Relaxed structures: Mn3Rh on amorphous Al2O3

The learned potential PET-MAD made the oxide and the electrode by melting and quenching. DFT then relaxed the atoms toward forces of 0.1 eV/Å.

A periodic stack of oxide and electrode (Al58Mn74O87Rh24), relaxed in r2SCAN:
243
Lattice="10.5 0 0 0 10.5 0 0 0 27.9513" pbc="T T T"
O 8.588 1.968 0.108
O 0.577 6.23 0.073
Al 1.321 2.577 0.163
O 6.185 6.254 0.328
O 8.63 7.905 0.295
Al 8.062 9.672 0.326
O 2.982 1.862 0.419
Al 4.453 0.804 0.545
O 8.805 5.405 0.489
O 0.591 0.855 1.041
O 10.48 3.503 0.99
Al 4.893 5.292 1.07
Al 7.307 7.211 1.264
O 2.274 8.783 1.263
O 3.262 5.873 1.35
O 6.656 8.812 1.419
Al 10.264 5.194 1.546
O 8.279 0.091 1.884
Al 8.866 1.788 1.861
O 5.417 0.7 2.049
O 7.552 2.885 2.474
O 5.571 4.59 2.502
Al 0.657 0.528 2.745
Al 6.618 9.96 2.74
O 0.893 5.864 2.752
O 7.23 6.538 2.914
Al 1.993 8.936 2.897
Al 2.602 6.029 2.953
Al 6.148 1.96 3.082
Al 7.441 4.64 3.066
O 9.216 4.945 3.169
O 10.108 1.821 3.28
O 0.223 9.34 3.264
O 2.303 0.147 3.412
O 2.641 7.594 3.811
O 3.092 4.668 3.915
O 6.968 0.706 4.063
O 4.931 2.606 4.119
O 5.798 8.851 4.056
Al 4.909 4.409 4.209
Al 10.424 5.659 4.25
Al 6.39 7.18 4.332
O 6.869 4.323 4.733
O 5.043 6.131 4.808
Al 10.427 2.539 4.924
Al 10.367 8.927 4.968
O 0.592 4.247 5.14
O 0.207 7.181 5.129
Al 2.316 0.374 5.213
O 1.357 1.754 5.466
Al 2.381 4.367 5.553
Al 2.228 7.683 5.593
Al 5.076 9.494 5.627
O 4.039 0.477 5.69
Al 7.661 0.769 5.7
O 8.837 2.259 5.661
O 1.5 9.33 5.678
O 8.979 9.724 5.698
Al 4.748 2.147 5.841
O 7.355 7.285 5.807
Al 7.582 3.471 6.105
O 3.841 3.608 6.16
O 2.615 6.047 6.237
O 3.971 8.201 6.176
O 6.441 2.119 6.393
Al 4.373 6.455 6.445
O 6.573 9.931 6.462
Al 7.881 8.77 6.766
O 8.135 4.69 7.243
Al 7.302 6.253 7.373
O 5.579 6.032 7.58
O 8.207 7.63 8.06
Mn 7.81 0.717 9.108
Rh 6.451 2.959 9.12
Mn 8.644 4.228 9.136
Mn 9.694 1.953 9.295
Rh 4.71 5.571 9.648
Rh 1.788 2.025 9.698
Mn 3.704 0.349 9.835
Mn 3.98 8.236 9.802
Mn 8.075 8.359 9.816
Mn 6.114 9.377 9.828
Mn 4.165 2.794 9.891
Rh 0.382 9.991 9.951
Mn 2.32 4.533 10.221
Rh 1.183 6.729 10.214
Mn 5.841 0.996 10.293
Mn 0.015 3.828 10.29
Mn 7.01 5.145 10.454
Mn 8.605 0.098 10.787
Rh 9.31 5.946 10.853
Mn 5.786 7.437 10.91
Mn 2.292 8.872 10.91
Mn 8.345 2.8 10.983
Mn 10.447 1.486 11.337
Mn 6.149 3.394 11.576
Mn 9.572 8.347 11.561
Mn 4.616 9.746 11.586
Mn 2.252 0.541 11.676
Mn 3.947 4.183 11.675
Rh 3.501 6.583 11.74
Mn 4.128 1.744 11.852
Mn 1.864 3.009 11.978
Mn 7.565 7.185 12.064
Mn 7.161 9.404 12.053
Mn 1.082 5.111 12.21
Mn 6.398 1.083 12.461
Mn 9.936 3.493 12.615
Mn 7.754 4.942 12.584
Mn 1.29 7.409 12.569
Mn 0.394 9.837 12.596
Mn 5.452 5.514 12.966
Mn 3.002 8.924 13.095
Rh 8.699 0.651 13.24
Mn 9.714 6.668 13.27
Rh 5.28 8.037 13.368
Mn 0.559 1.647 13.513
Mn 7.636 2.904 13.464
Mn 2.854 2.112 13.793
Rh 5.123 3.058 13.841
Mn 3.097 4.706 13.758
Rh 4.677 0.285 13.932
Mn 8.924 8.68 13.954
Mn 2.199 0.02 14.224
Mn 9.289 4.775 14.426
Mn 3.174 6.956 14.39
Mn 1.039 3.739 14.51
Rh 7.322 6.523 14.464
Mn 0.804 8.423 14.52
Mn 6.834 9.511 14.459
Mn 1.011 5.941 14.611
Mn 10.474 10.485 14.934
Mn 6.678 1.361 15.036
Rh 9.431 2.462 15.239
Mn 5.038 5.201 15.238
Mn 7.093 3.94 15.398
Mn 3.799 8.995 15.593
Mn 3.226 3.316 15.719
Mn 9.592 6.899 15.712
Mn 1.432 1.66 15.836
Rh 8.445 0.048 16.033
Mn 5.436 7.492 15.961
Mn 3.891 1.047 16.228
Mn 2.896 5.457 16.29
Mn 1.775 7.576 16.287
Mn 7.678 8.259 16.397
Mn 5.302 2.999 16.469
Mn 1.908 9.966 16.468
Mn 8.992 4.66 16.677
Mn 7.149 6.012 16.793
Mn 10.188 8.818 16.844
Rh 5.974 10.009 16.888
Mn 7.197 1.752 17.219
Rh 1.147 3.667 17.164
Mn 0.476 5.934 17.331
Mn 5 5.647 17.524
Mn 10.445 0.529 17.607
Mn 9.302 2.22 17.62
Mn 3.739 7.58 17.574
Mn 3.75 9.916 17.856
Rh 2.171 1.307 18.144
Rh 3.604 3.811 18.14
Rh 6.996 3.995 18.08
Mn 8.42 9.574 18.141
Rh 8.936 7.03 18.205
Rh 6.226 7.761 18.321
Mn 2.152 6.189 18.375
Rh 5.083 1.536 18.452
Rh 1.649 8.752 18.512
Rh 9.696 4.271 18.872
Al 6.279 5.388 20.057
O 1.858 5.94 20.208
O 9.417 7.203 20.395
O 5.792 1.653 20.656
O 4.787 4.532 20.831
O 6.435 7.081 20.825
Al 3.268 5.389 21.136
Al 0.375 6.464 21.069
O 7.234 4.427 21.358
Al 8.069 7.79 21.358
O 7.576 9.457 21.461
Al 6.402 0.257 21.625
Al 5.839 3.17 21.641
O 10.28 4.891 21.828
O 3.718 6.913 21.985
Al 5.237 7.791 22.004
O 4.964 9.578 22.174
Al 8.592 4.855 22.402
O 0.898 7.344 22.515
O 2.391 4.83 22.56
O 6.77 1.469 22.922
O 8.614 6.719 22.907
O 3.981 1.677 23.019
Al 0.822 4.437 23.249
O 5.548 3.728 23.379
Al 2.408 6.573 23.367
O 6.006 7.029 23.415
Al 3.985 10.417 23.396
O 8.827 3.567 23.55
O 2.288 0.224 24.046
Al 7.966 2.139 24.027
O 1.088 2.859 24.043
Al 5.409 5.377 23.962
Al 10.103 7.117 24.004
Al 2.631 2.014 24.152
Al 5.296 2.059 24.323
O 0.831 5.83 24.389
O 2.825 8.157 24.395
O 3.815 5.842 24.544
O 10.396 8.908 24.519
O 9.277 1.123 24.742
O 5.026 0.172 24.795
Al 1.583 9.335 24.832
Al 7.109 7.378 24.896
O 7.497 9.15 24.969
O 6.788 2.183 25.34
Al 10.382 2.475 25.33
O 6.54 5.642 25.326
Al 9.047 9.887 25.266
O 3.775 2.597 25.374
Al 3.965 7.285 25.484
O 8.95 6.936 25.586
O 5.514 7.991 25.854
Al 5.821 9.736 26.062
O 9.779 3.815 26.174
O 0.852 1.661 26.585
O 1.656 9.53 26.611
Al 6.293 5.077 26.921
O 3.057 7.161 26.981
O 9.454 9.958 27.011
Al 6.971 1.952 27.119
Al 3.799 3.031 27.11
O 6.924 0.063 27.188
O 7.228 3.752 27.349
Al 9.49 6.674 27.271
Al 0.499 0.127 27.395
O 2.213 4.01 27.402
O 4.654 4.586 27.406
O 4.334 9.842 27.483
O 5.274 2.046 27.598
Al 8.967 3.703 27.668
Al 2.249 5.744 27.74
Al 2.92 8.819 27.662

A periodic stack of oxide and electrode (Al58Mn74O87Rh24), relaxed in r2SCAN:
243
Lattice="10.5 0 0 0 10.5 0 0 0 26.9507" pbc="T T T"
O 2.583 1.453 0.129
O 7.408 2.31 0.188
Al 8.626 1.06 0.545
O 7.093 7.373 0.551
Al 2.375 7.702 0.83
O 2.404 9.473 0.763
O 5.397 3.457 1.043
O 0.572 2.942 1.121
Al 7.228 3.971 1.102
O 4.353 7.757 1.059
Al 0.462 9.662 1.148
Al 1.693 4.426 1.261
Al 2.737 0.52 1.594
O 2.458 6.133 1.652
O 0.679 7.971 1.736
O 9.364 0.17 1.877
O 0.14 5.107 2.044
O 6.909 5.347 2.292
Al 7.427 7.012 2.321
O 8.243 3.359 2.405
Al 9.982 3.506 2.383
O 1.255 0.287 2.462
Al 4.425 3.09 2.484
O 2.897 3.946 2.581
O 4.012 1.301 2.709
Al 0.186 6.681 2.822
Al 4.657 7.922 2.789
O 6.377 8.208 3.128
O 8.971 7.074 3.19
Al 10.292 0.669 3.344
Al 2.842 5.588 3.293
O 3.865 9.213 3.719
O 10.25 2.413 3.756
O 4.291 6.465 3.772
O 5.38 3.621 3.882
Al 7.246 4.311 3.868
O 1.415 6.229 4.118
Al 4.402 0.378 4.194
O 6.173 0.191 4.629
O 9.199 4.855 4.643
O 9.92 10.133 4.608
Al 6.589 8.948 4.787
O 6.963 5.896 4.859
O 7.685 2.867 4.983
Al 8.661 6.592 4.993
Al 9.434 3.194 5.149
O 2.735 3.257 5.285
Al 5.325 6.344 5.329
Al 4.407 3.617 5.464
O 8.016 8.339 5.5
Al 3.602 8.822 5.597
Al 6.762 1.576 5.697
O 5.255 8.105 5.671
O 3.66 0.087 5.807
O 10.15 7.29 5.808
Al 1.226 6.485 5.918
Al 9.637 9.038 5.878
O 5.147 2.151 6.149
O 2.386 7.789 6.175
O 4.647 5.112 6.266
O 10.386 2.543 6.487
Al 1.606 3.296 6.634
O 1.304 5.025 6.87
O 7.796 1.056 6.981
O 10.11 10.054 7.239
Al 4.028 1.204 7.252
Al 9.539 1.236 7.551
O 2.457 2.088 7.696
Rh 2.29 8.253 8.383
Mn 7.123 1.304 8.798
Mn 2.433 0.471 9.08
Rh 9.16 3.206 9.068
Rh 4.631 4.188 9.148
Rh 1.763 5.509 9.127
Mn 0.019 9.787 9.072
Mn 4.257 6.599 9.184
Rh 7.455 5.511 9.331
Mn 6.053 7.603 9.277
Mn 4.983 1.16 9.574
Mn 2.646 2.7 9.642
Rh 8.459 8.229 9.666
Mn 4.123 9.358 9.693
Mn 6.743 3.207 9.935
Mn 0.382 7.614 9.861
Mn 6.369 9.79 9.897
Mn 8.729 0.444 10.078
Mn 9.793 5.558 10.113
Mn 0.506 1.257 10.504
Mn 1.728 9.448 10.492
Mn 2.757 7.41 10.602
Mn 0.812 3.624 10.657
Mn 3.013 4.588 11.145
Mn 5.255 5.527 11.11
Mn 3.096 0.753 11.18
Mn 4.631 2.711 11.172
Mn 8.934 2.708 11.201
Mn 7.095 7.031 11.255
Mn 5.069 7.998 11.34
Mn 6.961 1.441 11.363
Mn 10.023 9.283 11.424
Mn 1.078 6.027 11.479
Mn 7.829 4.999 11.688
Mn 5.145 0.041 11.781
Mn 7.581 9.273 11.812
Mn 9.283 7.251 12.085
Mn 2.379 2.492 12.197
Mn 6.285 3.726 12.31
Mn 3.274 9.105 12.273
Mn 9.187 0.713 12.375
Mn 9.839 4.67 12.351
Mn 1.214 8.013 12.575
Mn 0.164 2.544 12.745
Rh 1.133 0.178 12.842
Rh 3.521 6.562 12.793
Rh 1.681 4.644 13.314
Rh 5.74 1.684 13.535
Rh 4.116 3.895 13.542
Rh 5.979 6.127 13.535
Rh 8.173 2.777 13.619
Mn 7.499 0.043 13.703
Rh 5.343 8.905 13.691
Mn 7.626 7.867 13.757
Rh 3.495 0.68 13.912
Mn 10.499 6.475 13.923
Rh 9.831 9.031 14.024
Rh 8.328 5.399 14.271
Mn 2.556 8.99 14.378
Mn 1.79 2.286 14.618
Mn 10.318 3.893 14.64
Mn 9.942 1.261 14.73
Mn 2.158 6.613 14.789
Mn 6.236 3.895 14.913
Mn 4.306 5.987 15.323
Mn 1.084 10.372 15.509
Mn 4.641 2.309 15.61
Mn 7.805 9.588 15.605
Mn 7.075 1.641 15.66
Mn 2.042 4.408 15.689
Mn 5.346 10.427 15.732
Mn 8.775 7.304 15.805
Mn 0.805 7.929 15.821
Mn 6.104 7.899 15.791
Mn 8.527 3.418 16.033
Mn 3.737 8.282 15.967
Mn 0.147 5.555 16.201
Mn 6.673 5.718 16.2
Mn 3.179 0.25 16.456
Mn 0.378 2.867 16.601
Mn 9.761 9.515 16.644
Mn 4.324 4.356 16.662
Mn 9.243 1.144 16.846
Rh 2.744 2.541 17.127
Mn 6.549 3.501 17.227
Rh 2.503 6.485 17.217
Mn 7.085 0.007 17.447
Mn 5.054 6.801 17.459
Mn 2.133 9.101 17.46
Mn 5.351 1.587 17.567
Rh 8.542 5.4 17.599
Rh 0.848 0.741 17.804
Rh 7.506 7.963 17.786
Rh 10.247 7.432 17.877
Rh 5.015 9.274 17.876
Mn 7.881 2.108 18.155
Mn 9.884 3.47 18.211
Mn 5.424 4.888 18.375
Al 3.254 0.781 19.055
O 2.283 9.839 19.536
O 7.745 0.672 19.711
O 4.881 1.622 19.666
O 8.154 8.29 19.818
O 10.461 3.451 20.073
O 5.126 4.302 20.183
O 10.24 0.643 20.347
O 2.552 1.998 20.294
Al 9.229 2.114 20.26
Al 8.938 9.786 20.328
O 5.226 9.614 20.388
Al 6.109 0.602 20.459
Al 4.067 2.942 20.638
Al 1.069 10.039 20.75
Al 7.774 6.939 20.814
Al 1.45 3.214 20.912
O 5.939 6.97 20.993
O 10.443 8.747 21.125
O 2.739 4.359 21.28
O 7.667 5.133 21.263
Al 5.896 5.27 21.37
Al 5.059 8.391 21.554
O 6.414 1.286 22.045
O 8.706 2.485 21.976
O 8.442 9.969 22.043
O 8.377 7.332 22.44
O 1.583 10.419 22.447
O 4.354 2.805 22.457
Al 8.572 4.199 22.465
O 1.026 2.752 22.603
O 3.581 8.407 22.622
Al 9.593 8.651 22.721
Al 3.599 4.363 22.807
Al 8.075 0.971 22.905
O 5.151 5.249 22.999
O 5.954 8.737 23.074
O 9.976 4.878 23.301
Al 0.851 1.204 23.428
Al 2.087 8.982 23.358
Al 5.484 1.827 23.49
Al 7.34 7.93 23.745
O 0.604 8.124 23.743
Al 0.888 4.012 23.84
O 9.735 0.681 23.899
O 7.67 4.305 24.021
O 4.42 0.546 24.072
O 2.466 4.852 24.069
Al 4.522 9.245 24.059
O 6.978 1.024 24.384
O 8.674 8.848 24.42
Al 6.023 4.98 24.597
O 1.814 1.571 24.837
O 6.918 6.658 24.925
O 2.873 9.421 24.887
O 5.419 3.266 24.973
Al 9.148 4.609 25.082
O 0.049 3.538 25.334
Al 9.408 10.205 25.437
Al 3.236 0.651 25.546
Al 0.416 7.615 25.46
O 9.659 6.361 25.64
O 5.53 8.889 25.57
Al 2.944 5.481 25.726
Al 6.392 10.473 25.719
O 4.689 5.948 25.774
O 1.973 6.973 26.111
Al 8.052 6.56 26.3
Al 1.009 2.303 26.425
O 10.483 9.063 26.378
O 5.043 0.863 26.488
O 10.105 1.088 26.496
Al 5.701 2.476 26.548
O 7.915 10.252 26.525
O 2.335 4.155 26.626
O 7.942 4.819 26.605
Al 5.424 7.431 26.611

A periodic stack of oxide and electrode (Al58Mn74O87Rh24), relaxed in r2SCAN:
243
Lattice="10.5 0 0 0 10.5 0 0 0 27.4459" pbc="T T T"
O 8.748 8.544 0.028
O 6.492 0.207 0.272
O 1.009 0.87 0.266
O 6.135 7.584 0.376
O 8.653 2.064 0.464
Al 6.863 6.024 0.577
Al 7.062 9.033 0.633
Al 9.84 7.322 0.723
Al 10.174 1.58 1.157
Al 3.789 6.207 1.22
Al 2.484 1.568 1.284
O 5.345 5.176 1.312
Al 2.355 8.911 1.423
O 8.402 6.499 1.559
Al 7.47 1.057 1.718
O 0.846 7.846 1.671
O 3.447 2.922 1.998
O 6.342 2.345 2.114
O 2.648 0.002 2.246
O 3.588 7.811 2.196
O 0.939 2.232 2.348
Al 5.138 3.552 2.265
O 2.524 5.404 2.292
O 7.319 9.706 2.277
O 9.229 0.948 2.542
Al 1.41 6.621 2.949
Al 8.622 6.209 3.242
O 10.368 5.868 3.316
Al 2.727 3.777 3.425
Al 10.435 1.467 3.698
O 4.484 4.299 3.809
O 8.225 4.625 3.916
Al 7.244 9.189 3.949
Al 2.617 0.4 4
Al 3.931 8.021 4.06
O 8.367 7.693 4.166
O 2.039 7.559 4.306
O 5.773 8.208 4.268
O 2.954 2.082 4.439
O 0.901 0.194 4.512
Al 10.191 4.551 4.536
O 1.545 4.498 4.691
O 10.093 2.764 4.783
O 3.661 9.71 4.759
O 7.498 0.091 4.937
Al 4.677 5.034 5.385
O 4.183 6.744 5.395
Al 7.743 4.498 5.647
O 5.65 2.325 5.653
Al 3.975 2.278 5.922
O 6.31 5.514 5.888
O 9.248 5.591 5.896
Al 5.816 7.429 5.927
Al 8.902 7.37 5.868
Al 7.027 1.358 6.049
Al 1.54 7.61 6.021
O 10.363 8.313 6.019
Al 0.511 10.004 6.171
O 8.094 2.873 6.351
O 3.573 4.006 6.372
Al 1.86 4.524 6.495
Al 9.818 2.405 6.576
O 7.427 7.963 6.615
Al 3.697 9.812 6.616
O 2.043 9.169 6.714
O 10.176 0.769 6.925
O 3.472 0.996 6.991
O 1.706 6.2 6.997
O 5.109 8.804 7.044
O 0.435 3.664 7.091
O 6.999 0.436 7.595
Al 6.783 9.175 7.833
Mn 10.326 4.069 8.872
Rh 2.95 1.953 9.034
Mn 1.934 6.112 8.97
Rh 5.463 3.319 9.127
Mn 3.297 4.354 9.228
Mn 6.906 0.939 9.436
Rh 9.491 6.216 9.512
Rh 0.251 1.204 9.764
Rh 5.04 6.073 9.85
Rh 0.489 8.625 9.833
Mn 4.969 8.565 9.752
Mn 8.644 3.005 9.912
Rh 7.434 7.85 9.897
Mn 1.303 3.656 10.092
Mn 7.293 4.768 10.081
Mn 2.88 7.591 10.134
Mn 4.807 0.91 10.173
Mn 8.779 9.724 10.355
Mn 2.444 10.134 10.412
Mn 0.856 6.272 11.085
Mn 6.558 9.989 11.149
Mn 8.38 1.177 11.214
Mn 6.335 2.655 11.18
Mn 3.903 3.166 11.218
Mn 2.917 5.331 11.154
Mn 9.825 4.502 11.316
Mn 2.127 1.803 11.396
Mn 4.186 9.31 11.506
Mn 7.997 6.052 11.595
Mn 9.597 7.87 11.71
Mn 10.322 2.443 11.78
Mn 6.158 7.59 11.856
Mn 1.643 8.419 12.04
Mn 5.828 5.112 12.089
Mn 4.061 6.915 12.086
Rh 0.097 10.323 12.128
Mn 4.829 0.987 12.3
Mn 7.968 3.561 12.332
Mn 1.347 4.136 12.691
Mn 2.726 0.201 12.775
Mn 8.332 9.601 12.896
Mn 6.917 1.116 12.994
Mn 9.921 5.913 13.044
Mn 1.851 6.508 13.205
Mn 5.54 3.128 13.351
Mn 3.329 2.37 13.544
Rh 3.704 4.798 13.515
Mn 7.771 7.401 13.547
Mn 9.095 1.495 13.627
Mn 3.427 8.475 13.562
Rh 5.841 9.451 13.608
Mn 1.008 1.685 13.706
Mn 7.456 5.146 13.905
Mn 10.306 8.153 13.871
Rh 5.289 6.892 14.261
Mn 1.543 9.761 14.253
Rh 9.668 3.734 14.389
Mn 7.266 2.763 14.662
Mn 9.966 10.417 14.802
Mn 0.909 5.507 14.927
Mn 5.272 1.093 14.971
Mn 1.748 3.507 15.046
Mn 7.519 0.267 15.17
Mn 9.345 6.304 15.325
Mn 8.34 8.604 15.262
Mn 2.845 0.854 15.385
Mn 5.705 4.732 15.353
Rh 1.94 7.71 15.401
Mn 3.936 9.272 15.655
Rh 3.961 2.999 15.947
Mn 0.582 1.745 15.973
Rh 3.283 5.543 16.032
Mn 7.103 6.7 15.968
Mn 7.877 4.535 16.221
Mn 6.151 9.181 16.16
Mn 8.708 2.036 16.319
Mn 10.236 8.119 16.418
Rh 1.366 9.929 16.827
Rh 6.283 2.662 16.918
Mn 10.331 3.728 16.867
Mn 5.135 6.895 16.918
Mn 9.399 10.273 16.927
Mn 4.667 0.611 17.104
Mn 0.866 6.185 17.114
Mn 1.959 3.945 17.365
Mn 9.084 6.019 17.547
Mn 3.105 7.946 17.529
Mn 5.183 4.806 17.642
Rh 7.203 0.404 17.724
Rh 2.41 1.655 17.688
Rh 8.028 8.321 17.701
Mn 10.093 1.546 18.091
Rh 8.322 3.631 18.385
Mn 6.762 5.878 18.388
Rh 5.452 8.835 18.372
Mn 3.148 9.815 18.389
Rh 3.002 5.835 18.607
Rh 0.31 4.871 18.988
Al 8.851 9.813 19.826
O 9.987 0.869 20
O 0.065 9.042 20.185
O 7.055 5.977 20.34
O 2.76 9.832 20.281
Al 8.602 2.04 20.378
O 7.281 3.362 20.645
O 3.405 6.516 20.595
Al 1.045 10.476 20.698
O 7.669 0.504 20.767
O 5.065 1.374 20.754
O 9.938 5.963 20.8
Al 3.626 8.306 20.759
O 5.45 8.819 20.792
O 1.689 1.801 20.859
Al 8.431 4.859 20.972
Al 6.769 7.566 21.042
O 8.318 8.401 21.048
O 3.949 3.595 21.079
Al 9.973 7.709 21.095
Al 3.396 1.817 21.175
Al 5.675 3.018 21.195
O 9.601 3.313 21.235
Al 6.053 10.49 21.283
Al 3.145 5.112 21.632
Al 0.739 3.033 21.729
O 1.446 4.67 22.026
O 3.313 8.155 22.544
O 1.123 10.122 22.489
O 0.395 7.469 22.632
O 8.591 5.458 22.743
Al 0.001 5.709 22.731
O 6.294 7.287 22.787
O 3.341 1.338 22.895
O 5.771 0.02 23.019
O 5.768 2.918 22.966
O 4.087 5.459 23.144
O 0.703 2.401 23.366
Al 4.567 7.181 23.411
Al 1.693 8.528 23.41
Al 1.792 0.821 23.648
Al 4.886 1.522 23.798
Al 7.449 6.311 23.822
Al 5.144 4.234 24.036
O 0.245 5.175 24.47
O 6.299 5.329 24.626
Al 5.839 9.607 24.575
O 2.292 9.747 24.668
O 4.144 3.01 24.811
O 2.058 7.212 24.822
Al 0.496 3.337 24.889
O 4.692 8.198 24.893
O 8.639 6.913 25.036
O 7.392 9.308 25.141
O 5.038 0.518 25.294
O 1.639 1.55 25.364
O 10.369 9.532 25.601
O 9.423 3.529 25.712
Al 8.878 8.67 25.659
Al 9.32 5.414 25.825
Al 3.154 8.164 25.859
Al 2.931 2.64 25.975
O 1.841 4.047 26.015
Al 1.619 5.883 25.966
Al 1.303 10.344 26.173
O 6.398 2.679 26.379
Al 7.972 3.202 26.736
Al 5.455 1.316 26.818
O 0.048 6.221 26.921
O 7.894 4.998 26.99
O 3.066 6.561 27.041
O 2.492 9.229 27.146
O 3.668 1.698 27.283
